Relaxed crystal structures

K4IrO4 (C2/m), relaxed in r2SCAN:
{"group": "C2/m", "cell": {"a": 9.127, "b": 6.313, "c": 6.134, "beta": 105.57}, "sites": [["K", "4i", 0.1918, 0, 0.586], ["K", "4i", 0.3784, 0, 0.1387], ["Ir", "2a", 0, 0, 0], ["O", "8j", 0.1102, 0.2137, 0.1992]]}

K2IrO3 (Immm), relaxed in r2SCAN:
{"group": "Immm", "cell": {"a": 4.071, "b": 3.792, "c": 13.28}, "sites": [["K", "4i", 0, 0, 0.345], ["Ir", "2a", 0, 0, 0], ["O", "4i", 0, 0, 0.1408], ["O", "2d", 0, 0.5, 0]]}

K2OsO4 (P-62m), relaxed in r2SCAN:
{"group": "P-62m", "cell": {"a": 5.794, "c": 3.829}, "sites": [["K", "2d", "1/3", "2/3", 0.5], ["Os", "1a", 0, 0, 0], ["O", "1b", 0, 0, 0.5], ["O", "3f", 0.3118, 0, 0]]}

K2RuO4 (P-62m), relaxed in r2SCAN:
{"group": "P-62m", "cell": {"a": 5.734, "c": 3.849}, "sites": [["K", "2d", "1/3", "2/3", 0.5], ["Ru", "1a", 0, 0, 0], ["O", "1b", 0, 0, 0.5], ["O", "3f", 0.3112, 0, 0]]}

K2OsO4 (P-62m), relaxed in HSE06:
{"group": "P-62m", "cell": {"a": 5.879, "c": 3.826}, "sites": [["K", "2d", "1/3", "2/3", 0.5], ["Os", "1a", 0, 0, 0], ["O", "1b", 0, 0, 0.5], ["O", "3f", 0.3049, 0, 0]]}

Rb2OsO4 (P-62m), relaxed in r2SCAN:
{"group": "P-62m", "cell": {"a": 6.093, "c": 3.856}, "sites": [["Rb", "2d", "1/3", "2/3", 0.5], ["Os", "1a", 0, 0, 0], ["O", "1b", 0, 0, 0.5], ["O", "3f", 0.2963, 0, 0]]}

KRuO3 (R-3), relaxed in r2SCAN:
{"group": "R-3", "cell": {"a": 5.324, "c": 17.788}, "sites": [["K", "6c", 0, 0, 0.3586], ["Ru", "6c", 0, 0, 0.1648], ["O", "18f", 0.3296, 0.0582, 0.2264]]}

KOsO3 (R-3), relaxed in r2SCAN:
{"group": "R-3", "cell": {"a": 5.38, "c": 17.764}, "sites": [["K", "6c", 0, 0, 0.3587], ["Os", "6c", 0, 0, 0.1648], ["O", "18f", 0.3292, 0.0547, 0.2259]]}

K2TcO3 (C2/m), relaxed in r2SCAN:
{"group": "C2/m", "cell": {"a": 5.723, "b": 9.896, "c": 6.334, "beta": 108.01}, "sites": [["Tc", "4g", 0, 0.167, 0], ["K", "2b", 0, 0.5, 0], ["K", "2c", 0, 0, 0.5], ["K", "4h", 0, 0.655, 0.5], ["O", "4i", 0.1705, 0, 0.1803], ["O", "8j", 0.2595, 0.3037, 0.1832]]}

KRuO3 (R-3c), relaxed in r2SCAN:
{"group": "R-3c", "cell": {"a": 5.322, "c": 35.588}, "sites": [["K", "12c", 0, 0, 0.0707], ["Ru", "12c", 0, 0, 0.1676], ["O", "36f", 0.3914, -0.0037, 0.0299]]}

KRuO3 (P63/mmc), relaxed in r2SCAN:
{"group": "P6_3/mmc", "cell": {"a": 5.69, "c": 9.405}, "sites": [["K", "2a", 0, 0, 0], ["K", "2d", "1/3", "2/3", 0.75], ["Ru", "4f", "1/3", "2/3", 0.1062], ["O", "6g", 0.5, 0, 0], ["O", "6h", 0.1897, 0.3794, 0.25]]}

KRuO3 (R-3m), relaxed in r2SCAN:
{"group": "R-3m", "cell": {"a": 5.736, "c": 21.509}, "sites": [["K", "3a", 0, 0, 0], ["K", "6c", 0, 0, 0.2125], ["Ru", "3b", 0, 0, 0.5], ["Ru", "6c", 0, 0, 0.3783], ["O", "9e", 0.5, 0, 0], ["O", "18h", 0.1865, 0.8135, 0.1066]]}
